Relaxed structures: Ia-3 Dy2O3(110) on F-43m GaSb(110)

2 cells of Dy2O3(110) on 6 of GaSb(110), with [001] along [1-1-1]; the film is strained by +0.1% and +0.1% in the plane and +0.0% along its normal. The learned potential PET-MAD placed the film on the substrate, for up to three pairs of terminations. DFT then relaxed up to 6 Å on each side of the interface, with the rest of the substrate held and the rest of the film rigid, and the same atoms of each slab alone.

The interface (80 Dy, 66 Ga, 120 O and 66 Sb atoms), relaxed in r2SCAN+rVV10:
332
Lattice="8.6404 6.1097 0 -8.6404 12.2194 0 0 0 56" pbc="T T F"
Sb 2.155 1.736 7.276
Sb -2.165 7.846 7.276
Sb 2.155 7.846 7.276
Sb 6.475 7.846 7.276
Sb -2.166 13.956 7.276
Sb 2.155 13.956 7.276
Ga -0.007 0.458 8.056
Ga -4.328 6.568 8.056
Ga -0.007 6.568 8.056
Ga 4.313 6.568 8.056
Ga -4.328 12.678 8.056
Ga -0.007 12.678 8.056
Ga 2.165 3.026 9.614
Ga -2.156 9.136 9.614
Ga 2.165 9.136 9.614
Ga 6.485 9.136 9.614
Ga -2.155 15.246 9.614
Ga 2.165 15.246 9.614
Sb 0.003 4.568 9.742
Sb 4.323 4.568 9.742
Sb -4.317 10.677 9.742
Sb 0.003 10.677 9.742
Sb 4.323 10.677 9.742
Sb 0.003 16.787 9.742
Sb 2.163 1.552 11.849
Sb -2.157 7.662 11.849
Sb 2.163 7.662 11.849
Sb 6.483 7.662 11.849
Sb -2.157 13.772 11.849
Sb 2.163 13.772 11.849
Ga 0.003 0.015 11.885
Ga -4.317 6.124 11.885
Ga 0.003 6.124 11.885
Ga 4.323 6.124 11.885
Ga -4.317 12.234 11.885
Ga 0.003 12.234 11.885
Ga -2.16 3.055 14.03
Ga 2.16 3.055 14.03
Sb 0 4.582 14.03
Sb 4.32 4.582 14.03
Ga -6.48 9.165 14.03
Ga -2.16 9.165 14.03
Ga 2.16 9.165 14.03
Sb -4.32 10.692 14.03
Sb 0 10.692 14.03
Sb 4.32 10.692 14.03
Ga -2.16 15.274 14.03
Sb 0 16.802 14.03
Ga 0 0 16.191
Sb 2.16 1.527 16.191
Ga -4.32 6.11 16.191
Ga 0 6.11 16.191
Ga 4.32 6.11 16.191
Sb -2.16 7.637 16.191
Sb 2.16 7.637 16.191
Sb 6.48 7.637 16.191
Ga -4.32 12.219 16.191
Ga 0 12.219 16.191
Sb -2.16 13.747 16.191
Sb 2.16 13.747 16.191
Ga -2.16 3.055 18.351
Ga 2.16 3.055 18.351
Sb 0 4.582 18.351
Sb 4.32 4.582 18.351
Ga -6.48 9.165 18.351
Ga -2.16 9.165 18.351
Ga 2.16 9.165 18.351
Sb -4.32 10.692 18.351
Sb 0 10.692 18.351
Sb 4.32 10.692 18.351
Ga -2.16 15.274 18.351
Sb 0 16.802 18.351
Ga 0 0 20.511
Sb 2.16 1.527 20.511
Ga -4.32 6.11 20.511
Ga 0 6.11 20.511
Ga 4.32 6.11 20.511
Sb -2.16 7.637 20.511
Sb 2.16 7.637 20.511
Sb 6.48 7.637 20.511
Ga -4.32 12.219 20.511
Ga 0 12.219 20.511
Sb -2.16 13.747 20.511
Sb 2.16 13.747 20.511
Ga -2.16 3.055 22.671
Ga 2.16 3.055 22.671
Sb 0 4.582 22.671
Sb 4.32 4.582 22.671
Ga -6.48 9.165 22.671
Ga -2.16 9.165 22.671
Ga 2.16 9.165 22.671
Sb -4.32 10.692 22.671
Sb 0 10.692 22.671
Sb 4.32 10.692 22.671
Ga -2.16 15.274 22.671
Sb 0 16.802 22.671
Ga -4.356 12.28 24.744
Sb 2.115 1.526 24.795
Ga 0.035 6.129 24.789
Sb -2.146 7.618 24.778
Sb 6.435 7.635 24.836
Ga 0.008 12.23 24.828
Sb -2.165 13.746 24.83
Ga -4.292 6.074 24.915
Ga 4.288 6.082 24.851
Ga 8.593 6.106 24.867
Sb 2.174 7.677 24.852
Sb 2.181 13.753 24.881
Ga 2.064 3.02 26.946
Sb -0.002 4.643 26.93
Ga -2.172 9.108 26.925
Sb 0.037 10.617 26.942
Sb -4.285 10.694 26.855
Ga -2.133 3.105 26.951
Sb 4.258 4.543 27.047
Ga -6.547 9.326 26.969
Ga -2.212 15.248 27.004
Ga 2.243 9.098 27.108
Sb -0.113 16.844 27.125
Sb 4.33 10.745 27.177
Ga -4.348 12.675 28.484
Ga 4.23 6.588 28.746
Ga -0.104 12.573 28.674
Sb -1.986 7.808 29.126
Sb 2.019 1.542 29.166
Ga -0.054 5.909 29.238
Sb 2.288 13.792 29.157
Sb 2.027 7.772 29.348
Sb 6.501 7.893 29.26
Ga -4.014 6.219 29.443
Sb -2.184 13.959 29.401
Ga -0.112 18.229 29.434
O 2.142 14.486 31.086
O -0.393 17.281 31.079
O 4.355 11.678 31.196
Dy 4.137 9.349 31.544
O 2.336 5.353 31.611
Dy -4.433 12.632 31.686
O -4.188 14.822 31.703
Dy 2.262 3.211 31.856
Dy 6.428 6.235 31.925
Dy -2.09 9.305 31.876
O -4.068 10.431 31.886
Dy 2.088 12.179 31.869
Dy 0.068 15.125 31.9
O -0.371 8.038 32.018
Dy 0.285 5.919 32.108
O 4.585 7.326 32.102
O 0.063 12.895 32.08
O 0.171 3.674 32.26
O 2.251 10.059 32.268
O -6.384 13.081 32.286
Dy -5.223 9.146 33.203
Dy 3.396 6.002 33.401
O 7.598 7.188 33.422
O 5.199 9.848 33.393
Dy -3.475 5.993 33.542
O -3.12 8.237 33.459
O -1.045 10.35 33.472
O -3.358 12.856 33.542
O 1.293 16.031 33.52
O 5.624 5.148 33.587
Dy 0.807 9.004 33.591
Dy -7.766 12.147 33.598
O 2.98 12.999 33.644
O -1.245 14.86 33.667
Dy -3.48 15.178 33.684
Dy -1.187 3.364 33.848
O -1.327 5.642 33.772
O 3.052 3.821 33.877
O 1.409 6.852 33.881
Dy -1.176 12.529 33.87
Dy -2.3 9.444 35.248
O 2.182 9.947 35.216
O -4.612 10.015 35.187
O -6.486 12.947 35.189
Dy 6.364 6.417 35.299
O 4.143 7.022 35.303
O 0.328 3.939 35.438
O 0.351 13.129 35.41
Dy 0.001 6.195 35.51
Dy 4.318 9.259 35.464
Dy -4.312 12.294 35.503
Dy 0.028 15.37 35.471
O -0.329 8.465 35.583
O 4.581 11.57 35.644
O -0.276 17.602 35.559
Dy 2.308 2.941 35.747
Dy 2.324 12.115 35.713
O 6.485 8.586 35.8
O -2.158 11.6 35.826
O -4.087 14.503 35.784
Dy 1.23 9.06 37.115
Dy -7.41 12.114 37.115
O -1.346 5.527 37.19
O 5.687 5.527 37.2
O -2.953 8.581 37.2
O -1.346 14.691 37.19
O 1.313 6.729 37.279
O 1.313 15.894 37.279
Dy -0.79 3.341 37.355
O 3.105 4.195 37.432
Dy 3.528 6.396 37.356
Dy -5.113 9.451 37.356
Dy -0.79 12.506 37.355
O 3.105 13.36 37.432
O 1.089 2.09 37.52
O 3.432 8.719 37.511
O 1.089 11.254 37.52
O -5.208 11.774 37.511
Dy -3.369 6.395 37.596
Dy -3.369 15.559 37.596
O 6.58 8.451 38.904
O -2.061 11.506 38.904
Dy -0.127 6.394 38.984
O 0.054 8.723 38.991
Dy -0.127 15.558 38.984
O 0.054 17.887 38.991
O 4.191 11.257 39.137
O -4.45 14.312 39.137
Dy 2.17 3.144 39.224
Dy 6.492 6.199 39.223
Dy -2.149 9.254 39.223
Dy 2.17 12.309 39.224
O 0.15 4.196 39.312
O 0.15 13.36 39.312
O 4.289 6.728 39.456
O -2.236 7.002 39.542
Dy 4.471 9.058 39.464
O -4.351 9.783 39.456
Dy -4.17 12.113 39.464
O -2.236 16.167 39.542
Dy -0.932 2.948 40.851
O 3.254 4.198 40.927
O 0.912 6.734 40.937
Dy -0.932 12.112 40.851
O 3.254 13.363 40.927
O 0.912 15.899 40.937
O 1.238 2.092 41.015
O 1.238 11.256 41.015
Dy -3.508 6.004 41.093
Dy 0.813 9.057 41.091
Dy -7.827 12.111 41.091
Dy -3.508 15.168 41.093
O 7.295 6.87 41.247
O 3.03 8.724 41.168
O -1.345 9.925 41.247
O -5.611 11.779 41.168
Dy 3.114 6.395 41.332
Dy -5.527 9.45 41.332
O 5.687 9.927 41.257
O -2.953 12.981 41.257
O -2.14 6.869 42.64
O -2.14 16.034 42.64
Dy 2.033 3.339 42.72
O -0.223 3.943 42.728
Dy 2.033 12.504 42.72
O -0.223 13.108 42.728
O 4.648 7 42.873
O -3.992 10.055 42.873
Dy 0.012 6.198 42.961
Dy 4.331 9.256 42.961
O 4.014 11.512 43.05
Dy -4.309 12.311 42.961
O -4.627 14.566 43.05
Dy 0.012 15.363 42.961
Dy 6.629 6.003 43.199
O 0.245 8.454 43.191
Dy -2.012 9.058 43.199
O 0.245 17.618 43.191
O 2.164 5.528 43.28
O 2.164 14.693 43.28
Dy -3.072 6.014 44.592
Dy -3.072 15.179 44.592
O 1.364 2.449 44.67
O 2.959 8.575 44.652
O 5.641 9.776 44.744
O -5.681 11.63 44.652
O 1.364 11.613 44.67
O -2.999 12.831 44.744
Dy -0.792 3.343 44.813
Dy 3.536 6.378 44.828
Dy -5.104 9.433 44.828
Dy -0.792 12.507 44.813
O 7.429 7.253 44.909
O -1.211 10.307 44.909
O 5.419 5.155 44.989
O -0.86 5.683 45.016
O -3.222 8.21 44.989
Dy 0.93 9.451 45.038
Dy -7.711 12.505 45.038
O -0.86 14.848 45.016
O 2.265 5.352 46.405
O 4.344 11.744 46.412
O 2.265 14.517 46.405
O -4.296 14.799 46.412
Dy 4.185 9.41 46.453
Dy -4.456 12.465 46.453
Dy 2.152 3.115 46.741
O -0.141 8.217 46.65
Dy 2.152 12.28 46.741
O -0.141 17.381 46.65
Dy 6.452 6.227 46.804
O 4.44 7.235 46.772
Dy -2.189 9.282 46.804
O -4.2 10.29 46.772
O -0.067 3.653 46.929
O -0.067 12.817 46.929
Dy 0.133 6.009 47.06
O 2.076 10.021 47.055
O -6.564 13.075 47.055
Dy 0.133 15.173 47.06
O 5.44 5.05 48.286
Dy 3.354 5.865 48.261
O -3.2 8.105 48.286
Dy -5.286 8.92 48.261
O 5.242 9.772 48.349
O -3.398 12.827 48.349
Dy -3.543 5.994 48.437
Dy 0.793 9.026 48.422
Dy -7.848 12.081 48.422
Dy -3.543 15.159 48.437
O 7.691 7.289 48.473
O -0.95 10.344 48.473
Dy -1.348 3.348 48.637
O -1.334 5.538 48.599
Dy -1.348 12.512 48.637
O -1.334 14.702 48.599
O 2.993 3.71 48.687
O 1.535 7.035 48.671
O -7.105 10.089 48.671
O 2.993 12.874 48.687

The strained slab of Ia-3 Dy2O3(110) alone (80 Dy and 120 O atoms), relaxed in r2SCAN+rVV10:
200
Lattice="8.6404 6.1097 0 -8.6404 12.2194 0 0 0 30.24" pbc="T T F"
O 2.222 5.355 6.532
O 2.222 14.52 6.532
O 4.379 11.731 6.6
O -4.262 14.786 6.6
Dy 4.138 9.559 6.724
Dy -4.503 12.614 6.724
O 4.613 7.39 6.83
O -0.397 8.047 6.771
O -4.027 10.445 6.83
O -0.398 17.211 6.77
Dy 2.19 3.215 6.913
Dy 6.508 6.24 6.946
Dy -2.132 9.295 6.946
Dy 2.19 12.38 6.913
O 0.028 3.692 7.117
Dy 0.217 5.973 7.095
O 0.028 12.856 7.117
Dy 0.216 15.137 7.095
O 2.159 10.054 7.177
O -6.482 13.109 7.178
Dy 3.4 6.089 8.249
Dy -5.241 9.144 8.249
O 5.545 5.209 8.53
O 7.548 7.256 8.477
O -3.095 8.263 8.531
O 5.207 9.822 8.536
O -1.093 10.311 8.477
O -3.434 12.877 8.536
Dy -3.496 6.034 8.636
Dy 0.789 9.043 8.562
Dy -7.851 12.098 8.562
Dy -3.496 15.199 8.636
O 2.995 3.865 8.817
O -1.3 5.667 8.775
O 1.349 6.867 8.778
O 2.995 13.03 8.817
O -1.3 14.832 8.775
O 1.349 16.032 8.778
Dy -1.192 3.384 8.887
Dy -1.192 12.548 8.887
O 2.146 9.927 10.193
O -6.494 12.982 10.193
Dy 6.323 6.424 10.311
O 4.074 7.015 10.269
Dy -2.317 9.479 10.311
O -4.566 10.07 10.269
O 0.322 3.956 10.446
O 0.322 13.121 10.446
Dy 0.002 6.217 10.531
Dy 4.301 9.266 10.54
Dy -4.339 12.321 10.54
Dy 0.002 15.382 10.531
O -0.325 8.468 10.589
O -0.325 17.632 10.589
Dy 2.3 2.954 10.758
O 6.47 8.581 10.844
O 4.546 11.525 10.75
O -2.171 11.635 10.844
Dy 2.3 12.118 10.758
O -4.095 14.58 10.75
Dy 1.21 9.072 12.145
Dy -7.43 12.127 12.145
O -1.365 5.539 12.219
O 5.667 5.539 12.23
O -2.973 8.594 12.23
O -1.365 14.704 12.219
O 1.294 6.742 12.309
O 1.293 15.906 12.309
Dy -0.81 3.354 12.385
Dy 3.508 6.409 12.386
Dy -5.132 9.463 12.386
Dy -0.81 12.518 12.385
O 1.069 2.102 12.549
O 3.085 4.208 12.462
O 3.412 8.732 12.541
O 1.07 11.267 12.549
O -5.228 11.787 12.541
O 3.085 13.372 12.462
Dy -3.388 6.407 12.625
Dy -3.388 15.572 12.625
O 6.56 8.463 13.934
O -2.081 11.518 13.934
Dy -0.147 6.406 14.014
O 0.034 8.735 14.02
Dy -0.147 15.571 14.014
O 0.034 17.9 14.02
O 4.171 11.269 14.167
O -4.469 14.324 14.167
Dy 2.15 3.157 14.253
O 0.13 4.208 14.342
Dy 6.472 6.211 14.253
Dy -2.169 9.266 14.253
Dy 2.15 12.322 14.253
O 0.13 13.373 14.342
O 4.269 6.741 14.486
Dy 4.451 9.071 14.493
O -4.371 9.796 14.486
Dy -4.189 12.126 14.493
O -2.256 7.015 14.571
O -2.256 16.179 14.571
Dy -0.952 2.96 15.881
Dy -0.952 12.125 15.881
O 1.218 2.104 16.045
O 3.234 4.211 15.957
O 0.892 6.746 15.967
O 1.218 11.269 16.045
O 3.234 13.375 15.957
O 0.892 15.911 15.967
Dy -3.528 6.016 16.122
Dy 0.794 9.069 16.121
Dy -7.847 12.124 16.121
Dy -3.528 15.181 16.122
O 3.01 8.737 16.198
O -5.63 11.791 16.198
O 7.276 6.883 16.277
O -1.365 9.937 16.277
O 5.667 9.939 16.286
O -2.973 12.994 16.286
Dy 3.094 6.407 16.362
Dy -5.546 9.462 16.362
Dy 2.013 3.351 17.75
O -2.16 6.882 17.67
Dy 2.013 12.516 17.75
O -2.16 16.047 17.67
O -0.243 3.956 17.758
O -0.243 13.12 17.758
O 4.629 7.012 17.902
O -4.012 10.067 17.902
Dy -0.008 6.211 17.99
Dy 4.311 9.268 17.99
Dy -4.329 12.323 17.99
Dy -0.008 15.375 17.99
O 3.994 11.524 18.079
O -4.646 14.579 18.079
Dy 6.609 6.016 18.229
O 0.226 8.466 18.221
Dy -2.031 9.07 18.229
O 0.225 17.631 18.221
O 2.144 5.54 18.31
O 2.144 14.705 18.31
Dy -3.092 6.027 19.622
Dy -3.092 15.191 19.622
O 1.344 2.461 19.699
O 2.939 8.587 19.681
O -5.701 11.642 19.681
O 1.344 11.626 19.699
Dy -0.812 3.355 19.842
O 5.622 9.789 19.773
Dy -0.812 12.52 19.842
O -3.019 12.844 19.773
Dy 3.516 6.39 19.858
O 7.409 7.265 19.938
Dy -5.124 9.445 19.858
O -1.231 10.32 19.938
O 5.399 5.168 20.018
O -0.88 5.696 20.046
O -3.241 8.222 20.018
O -0.88 14.86 20.046
Dy 0.91 9.463 20.068
Dy -7.731 12.518 20.068
O 2.245 5.365 21.434
O 4.325 11.756 21.441
O 2.245 14.529 21.434
O -4.316 14.811 21.441
Dy 4.165 9.423 21.482
Dy -4.476 12.478 21.482
O -0.161 8.229 21.68
O -0.161 17.394 21.68
Dy 2.133 3.127 21.77
Dy 6.432 6.239 21.833
O 4.42 7.247 21.801
Dy -2.208 9.294 21.833
O -4.22 10.302 21.801
Dy 2.133 12.292 21.77
O -0.087 3.665 21.959
O -0.087 12.83 21.959
Dy 0.113 6.021 22.089
O 2.056 10.033 22.084
O -6.584 13.088 22.084
Dy 0.113 15.186 22.089
O 5.42 5.063 23.316
Dy 3.334 5.878 23.291
O -3.22 8.118 23.316
Dy -5.306 8.932 23.291
O 5.222 9.784 23.378
O -3.418 12.839 23.378
Dy -3.563 6.007 23.466
O 7.671 7.301 23.503
Dy 0.773 9.038 23.451
O -0.969 10.356 23.503
Dy -7.868 12.093 23.451
Dy -3.563 15.171 23.466
O -1.354 5.55 23.629
O -1.354 14.715 23.629
Dy -1.368 3.36 23.667
O 2.973 3.722 23.717
O 1.516 7.047 23.7
O -7.125 10.102 23.7
Dy -1.368 12.525 23.667
O 2.973 12.887 23.717

The strained slab of Ia-3 Dy2O3(110) alone (80 Dy and 120 O atoms), relaxed in r2SCAN+rVV10:
200
Lattice="8.6404 6.1097 0 -8.6404 12.2194 0 0 0 30.24" pbc="T T F"
O -0.633 5.939 6.533
O -0.633 15.104 6.533
O 0.831 2.626 6.568
O 3.691 4.1 6.632
Dy 3.688 6.295 6.585
O -4.95 7.155 6.633
Dy -4.953 9.35 6.585
O 0.831 11.791 6.568
Dy -2.736 6.714 6.793
O 3.309 8.469 6.769
Dy 1.568 9.79 6.811
O -5.331 11.524 6.769
Dy -7.073 12.845 6.811
Dy -2.736 15.879 6.793
O -3.083 4.61 6.949
O 5.73 5.993 6.886
O -2.911 9.048 6.886
O -3.083 13.774 6.949
Dy -0.995 3.786 6.977
Dy -0.995 12.951 6.977
Dy 2.22 3.64 8.164
O 0.279 8.795 8.163
O -8.362 11.85 8.163
Dy 2.22 12.805 8.165
O 2.425 5.989 8.294
O -6.215 9.043 8.294
O 6.563 8.527 8.447
Dy 4.547 9.52 8.415
O -2.078 11.582 8.447
Dy -4.093 12.575 8.415
Dy 0.207 6.539 8.482
Dy 0.207 15.703 8.482
O 2.491 10.589 8.568
O -6.149 13.643 8.568
O 0.088 4.308 8.813
Dy 6.817 6.351 8.772
O -1.981 7.069 8.803
Dy -1.824 9.405 8.772
O 0.088 13.473 8.813
O -1.982 16.234 8.803
O 3.224 3.965 10.197
O -3.062 4.496 10.22
Dy 1.429 9.36 10.178
Dy -7.212 12.415 10.178
O 3.224 13.129 10.197
O -3.062 13.66 10.22
O 3.568 8.506 10.316
O -5.073 11.561 10.316
Dy -1.186 3.27 10.391
Dy 3.152 6.305 10.401
Dy -5.489 9.36 10.401
Dy -1.186 12.435 10.391
O 5.359 5.984 10.463
O 0.994 7.204 10.543
O -3.281 9.039 10.463
O 0.994 16.368 10.543
O -0.604 1.08 10.561
Dy -3.212 6.693 10.626
O -0.604 10.245 10.561
Dy -3.213 15.858 10.626
O 0.193 4.12 11.929
O 0.193 13.285 11.929
Dy 4.368 9.758 12.009
O 2.112 10.363 12.015
Dy -4.273 12.812 12.009
O -6.529 13.418 12.015
Dy 2.345 3.452 12.248
Dy 6.665 6.509 12.248
O -1.657 7.308 12.162
Dy -1.975 9.564 12.248
Dy 2.345 12.617 12.248
O -1.657 16.472 12.162
O 6.348 8.764 12.337
O -2.293 11.819 12.337
O 2.58 5.705 12.481
Dy 0.323 6.311 12.488
O -6.06 8.76 12.481
Dy 0.323 15.475 12.488
O 4.497 11.949 12.566
O -4.143 15.004 12.566
Dy -0.756 3.258 13.876
Dy -0.756 12.423 13.876
O 5.31 5.838 13.952
O 7.969 7.037 14.04
O -3.33 8.893 13.952
O 3.701 8.892 13.962
O -0.672 10.092 14.04
O -4.94 11.947 13.962
Dy -2.778 6.705 14.117
Dy 1.544 9.758 14.116
Dy -7.097 12.813 14.116
Dy -2.778 15.87 14.117
O 1.118 7.558 14.193
O 1.118 16.723 14.193
O 1.444 2.918 14.272
O -0.901 5.453 14.281
O 1.444 12.083 14.272
O -0.901 14.618 14.281
Dy 3.286 6.702 14.357
Dy -5.354 9.757 14.357
Dy 6.528 6.703 15.745
Dy -2.113 9.758 15.745
O 4.59 11.814 15.665
O -4.05 14.869 15.665
O -1.931 2.922 15.753
O -1.931 12.086 15.753
O 2.204 5.457 15.897
O 2.204 14.622 15.897
Dy 0.183 6.508 15.985
Dy 4.506 9.561 15.985
Dy -4.135 12.616 15.985
Dy 0.183 15.673 15.985
O -1.838 7.559 16.075
O -1.838 16.724 16.075
Dy 2.484 3.258 16.224
O 2.302 10.093 16.216
Dy 2.484 12.422 16.224
O -6.339 13.148 16.216
O 4.42 7.309 16.305
O -4.22 10.364 16.305
Dy -2.918 6.312 17.613
Dy -2.918 15.476 17.613
O 7.567 7.042 17.698
O 1.271 7.562 17.688
O -1.073 10.097 17.698
O -7.369 10.617 17.688
O -0.749 5.456 17.777
O -0.749 14.621 17.777
O 1.043 2.923 17.93
Dy -1.173 3.258 17.854
Dy 3.146 6.31 17.853
Dy -5.494 9.365 17.853
O 1.043 12.087 17.93
Dy -1.173 12.422 17.854
O 3.7 4.121 18.017
O -4.941 7.176 18.017
O 5.309 10.232 18.009
O -3.331 13.287 18.009
Dy 1.127 9.759 18.094
Dy -7.513 12.814 18.094
O 4.504 7.192 19.395
O -4.137 10.247 19.395
Dy 0.038 6.704 19.49
O -2.211 7.303 19.488
Dy 0.038 15.869 19.49
O -2.211 16.468 19.488
Dy 2.332 3.447 19.716
Dy 6.672 6.506 19.705
Dy -1.969 9.561 19.705
O 2.666 10.361 19.655
Dy 2.332 12.612 19.716
O -5.974 13.416 19.655
O 2.013 5.704 19.791
O 2.013 14.869 19.791
Dy 4.651 9.354 19.936
Dy -3.99 12.408 19.936
O -1.738 2.651 19.982
O -1.738 11.815 19.982
O 0.191 8.903 20.056
O -8.449 11.958 20.056
O -0.655 5.8 21.429
Dy 3.522 6.285 21.365
Dy -5.118 9.34 21.365
O -0.655 14.965 21.429
O 0.987 2.789 21.468
O 3.638 3.992 21.469
O 0.987 11.954 21.468
O 3.638 13.157 21.469
Dy -2.807 6.681 21.614
Dy -2.807 15.846 21.614
O 5.768 5.962 21.708
O -2.873 9.017 21.708
Dy 1.543 9.779 21.694
O 5.437 10.564 21.727
Dy -7.097 12.834 21.694
O -3.203 13.619 21.727
O 3.428 8.511 21.768
O -5.213 11.566 21.768
Dy -1.059 3.571 22.003
Dy -1.059 12.735 22.003
O 2.316 5.963 23.141
O 0.205 8.768 23.108
O -6.324 9.018 23.141
O 0.205 17.933 23.108
Dy 2.126 3.69 23.169
Dy 2.126 12.855 23.169
Dy 0.151 6.449 23.347
Dy 4.468 9.526 23.318
Dy -4.172 12.58 23.318
Dy 0.151 15.613 23.347
Dy 6.851 6.213 23.529
O 6.355 8.376 23.451
Dy -1.79 9.268 23.529
O 2.745 10.777 23.494
O -2.285 11.43 23.451
O -5.895 13.832 23.494
O 0.12 4.303 23.716
O -2.039 7.105 23.651
O 0.12 13.467 23.716
O -2.039 16.27 23.651
